Relaxed structures from a DFT study of B on Si's site next to interstitial Cu in Si (Fd-3m)

They can include metastable forms, forms that only their symmetry keeps from distorting, and reference structures, such as a clean host or a free molecule. Many lattices were held, and may come from another functional. Learned potentials proposed many of the starting structures, and made any amorphous part.

A supercell with the defect (1 B, 1 Cu and 63 Si atoms), relaxed in r2SCAN:
65
Lattice="10.8884 0 0 0 0 10.8885 0 -10.8885 0" pbc="T T T"
Si 0.819 -10.069 0.542
Si 3.253 -7.635 0.624
Si 6.121 -10.213 0.686
Si 8.847 -7.488 0.687
Si 0.675 -4.767 0.686
Si 6.129 -4.76 0.701
Si 3.4 -2.041 0.687
Si 8.868 -2.02 0.673
Si 4.738 -8.851 2.016
Si 10.254 -8.853 1.996
Si 2.037 -6.15 2.016
Si 7.487 -6.13 2.049
Si 4.758 -3.401 2.048
Si 10.208 -3.395 2.04
Si 7.493 -0.68 2.04
Si 2.035 -0.635 1.996
Si 3.401 -10.214 3.402
Si 8.869 -10.203 3.381
Si 0.674 -7.487 3.402
Si 6.106 -7.49 3.394
Si 3.399 -4.783 3.394
Si 8.846 -4.762 3.403
Si 0.686 -2.02 3.381
Si 6.126 -2.041 3.403
Si 2.038 -8.85 4.764
Si 7.493 -8.845 4.757
Si 4.765 -6.123 4.767
Si 10.202 -6.129 4.763
Si 2.044 -3.396 4.757
Si 7.488 -3.4 4.761
Si 4.759 -0.686 4.763
Si 10.21 -0.679 4.757
Si 0.676 -10.212 6.128
Si 6.129 -10.226 6.123
Si 3.399 -7.489 6.13
Si 8.857 -7.491 6.144
Si 0.662 -4.76 6.122
Si 6.127 -4.762 6.124
Si 3.397 -2.031 6.144
Si 8.847 -2.042 6.123
Si 4.744 -8.897 7.506
Si 10.235 -8.852 7.512
Si 1.992 -6.145 7.505
Si 7.484 -6.124 7.484
Si 4.765 -3.404 7.484
Si 10.201 -3.401 7.491
Si 2.037 -0.654 7.512
Si 7.487 -0.687 7.491
Si 8.848 -10.214 8.849
Si 0.674 -2.041 8.849
Si 6.12 -7.489 8.851
Si 3.399 -4.769 8.85
Si 8.857 -4.784 8.852
Si 6.104 -2.031 8.852
Si 3.252 -10.15 8.997
Cu 3.223 -7.666 9.034
Si 0.739 -7.636 8.997
B 2.015 -8.873 10.234
Si 7.485 -8.851 10.212
Si 10.235 -6.152 10.213
Si 2.037 -3.403 10.212
Si 7.492 -3.397 10.205
Si 4.736 -0.654 10.213
Si 10.254 -0.634 10.213
Si 4.746 -6.143 10.258

A supercell with the defect (1 B, 1 Cu and 63 Si atoms), relaxed in HSE06:
65
Lattice="10.8884 0 0 0 0 10.8885 0 -10.8885 0" pbc="T T T"
Si 0.823 -10.065 0.538
Si 3.25 -7.638 0.626
Si 6.119 -10.214 0.688
Si 8.846 -7.49 0.689
Si 0.674 -4.769 0.688
Si 6.133 -4.756 0.704
Si 3.398 -2.042 0.689
Si 8.87 -2.018 0.673
Si 4.737 -8.852 2.017
Si 10.256 -8.854 1.994
Si 2.037 -6.152 2.017
Si 7.487 -6.13 2.05
Si 4.758 -3.401 2.05
Si 10.208 -3.396 2.04
Si 7.493 -0.68 2.04
Si 2.034 -0.633 1.994
Si 3.4 -10.215 3.403
Si 8.87 -10.203 3.38
Si 0.673 -7.488 3.403
Si 6.104 -7.49 3.394
Si 3.399 -4.784 3.394
Si 8.845 -4.762 3.404
Si 0.685 -2.019 3.38
Si 6.126 -2.043 3.404
Si 2.037 -8.851 4.765
Si 7.495 -8.843 4.755
Si 4.764 -6.124 4.769
Si 10.2 -6.13 4.762
Si 2.045 -3.393 4.755
Si 7.487 -3.402 4.763
Si 4.758 -0.688 4.762
Si 10.209 -0.68 4.758
Si 0.675 -10.214 6.13
Si 6.133 -10.23 6.117
Si 3.398 -7.49 6.131
Si 8.857 -7.491 6.145
Si 0.658 -4.755 6.117
Si 6.125 -4.763 6.126
Si 3.397 -2.032 6.146
Si 8.845 -2.043 6.125
Si 4.751 -8.906 7.499
Si 10.233 -8.853 7.514
Si 1.982 -6.137 7.499
Si 7.483 -6.125 7.486
Si 4.764 -3.405 7.485
Si 10.2 -3.401 7.492
Si 2.036 -0.655 7.514
Si 7.487 -0.688 7.492
Si 8.847 -10.215 8.85
Si 6.12 -7.49 8.852
Si 3.398 -4.768 8.852
Si 8.857 -4.786 8.853
Si 0.673 -2.042 8.85
Si 6.103 -2.031 8.853
Si 3.251 -10.152 8.999
Si 0.736 -7.638 8.999
Cu 3.242 -7.645 9.011
B 2.02 -8.869 10.229
Si 7.485 -8.852 10.213
Si 10.233 -6.154 10.215
Si 2.036 -3.404 10.213
Si 7.494 -3.394 10.203
Si 4.735 -0.655 10.215
Si 10.256 -0.632 10.214
Si 4.751 -6.137 10.267

A supercell with the defect (1 B, 1 Cu and 63 Si atoms), relaxed in PBEsol:
65
Lattice="10.8884 0 0 0 0 10.8885 0 -10.8885 0" pbc="T T T"
Si 0.834 -10.055 0.528
Si 3.245 -7.643 0.617
Si 6.12 -10.215 0.688
Si 8.846 -7.489 0.688
Si 0.674 -4.768 0.688
Si 6.133 -4.755 0.702
Si 3.399 -2.042 0.687
Si 8.872 -2.016 0.671
Si 4.734 -8.851 2.013
Si 10.26 -8.855 1.99
Si 2.038 -6.154 2.014
Si 10.207 -3.395 2.041
Si 7.493 -0.681 2.041
Si 2.033 -0.629 1.989
Si 7.487 -6.13 2.05
Si 4.758 -3.402 2.05
Si 3.4 -10.215 3.403
Si 8.871 -10.201 3.377
Si 0.673 -7.488 3.403
Si 6.101 -7.489 3.393
Si 3.399 -4.788 3.393
Si 8.845 -4.762 3.404
Si 0.687 -2.017 3.377
Si 6.126 -2.042 3.404
Si 2.038 -8.851 4.766
Si 7.495 -8.842 4.754
Si 4.762 -6.127 4.774
Si 10.2 -6.129 4.764
Si 2.047 -3.394 4.753
Si 7.486 -3.402 4.763
Si 4.759 -0.688 4.764
Si 10.209 -0.679 4.756
Si 0.675 -10.214 6.128
Si 6.134 -10.227 6.118
Si 3.396 -7.492 6.14
Si 8.857 -7.491 6.148
Si 0.661 -4.754 6.118
Si 6.125 -4.763 6.126
Si 3.398 -2.031 6.148
Si 8.846 -2.042 6.122
Si 4.743 -8.91 7.507
Si 10.237 -8.852 7.515
Si 1.978 -6.145 7.507
Si 7.479 -6.127 7.488
Si 4.762 -3.409 7.488
Si 10.199 -3.401 7.492
Si 2.036 -0.652 7.515
Si 7.487 -0.689 7.492
Si 8.847 -10.214 8.85
Si 6.111 -7.491 8.854
Si 3.397 -4.778 8.854
Si 8.858 -4.787 8.852
Si 0.674 -2.041 8.85
Si 6.101 -2.031 8.852
Si 3.244 -10.144 9.004
Si 0.744 -7.644 9.004
Cu 3.242 -7.646 9.011
B 2.028 -8.861 10.221
Si 7.483 -8.852 10.213
Si 10.237 -6.155 10.214
Si 2.037 -3.406 10.213
Si 7.495 -3.394 10.202
Si 4.733 -0.652 10.213
Si 10.261 -0.627 10.215
Si 4.744 -6.145 10.272

A supercell with the defect (1 B, 1 Cu and 63 Si atoms), relaxed in RPBE:
65
Lattice="10.8884 0 0 0 0 10.8885 0 -10.8885 0" pbc="T T T"
Si 0.828 -10.06 0.533
Si 3.249 -7.639 0.624
Si 6.12 -10.215 0.688
Si 8.846 -7.49 0.689
Si 0.673 -4.769 0.688
Si 6.137 -4.751 0.703
Si 3.398 -2.043 0.689
Si 8.872 -2.017 0.672
Si 4.736 -8.851 2.017
Si 10.258 -8.856 1.992
Si 2.037 -6.153 2.017
Si 10.207 -3.395 2.041
Si 7.493 -0.681 2.041
Si 2.033 -0.63 1.992
Si 7.487 -6.13 2.051
Si 4.758 -3.402 2.051
Si 3.4 -10.215 3.403
Si 8.872 -10.202 3.378
Si 0.673 -7.489 3.403
Si 6.102 -7.489 3.394
Si 3.399 -4.786 3.394
Si 8.845 -4.762 3.404
Si 0.686 -2.016 3.378
Si 6.126 -2.043 3.404
Si 2.037 -8.852 4.766
Si 7.497 -8.842 4.752
Si 4.762 -6.127 4.773
Si 10.199 -6.13 4.763
Si 2.047 -3.391 4.752
Si 7.485 -3.403 4.764
Si 4.758 -0.689 4.763
Si 10.208 -0.68 4.757
Si 0.674 -10.214 6.129
Si 6.138 -10.23 6.112
Si 3.396 -7.493 6.137
Si 8.857 -7.491 6.147
Si 6.124 -4.764 6.127
Si 0.658 -4.75 6.112
Si 3.397 -2.032 6.147
Si 8.845 -2.042 6.123
Si 4.751 -8.915 7.5
Si 10.233 -8.852 7.514
Si 1.973 -6.137 7.5
Si 7.48 -6.127 7.488
Si 4.762 -3.409 7.488
Si 10.199 -3.401 7.492
Si 2.036 -0.655 7.514
Si 7.487 -0.689 7.492
Si 8.847 -10.215 8.85
Si 6.115 -7.492 8.854
Si 3.396 -4.774 8.854
Si 8.857 -4.787 8.852
Si 0.673 -2.042 8.85
Si 6.102 -2.031 8.852
Si 3.249 -10.151 9
Si 0.737 -7.639 9
Cu 3.252 -7.636 9
B 2.024 -8.865 10.225
Si 7.483 -8.853 10.214
Si 10.233 -6.154 10.215
Si 2.035 -3.405 10.214
Si 7.496 -3.392 10.202
Si 4.734 -0.655 10.215
Si 10.259 -0.63 10.215
Si 4.751 -6.138 10.277
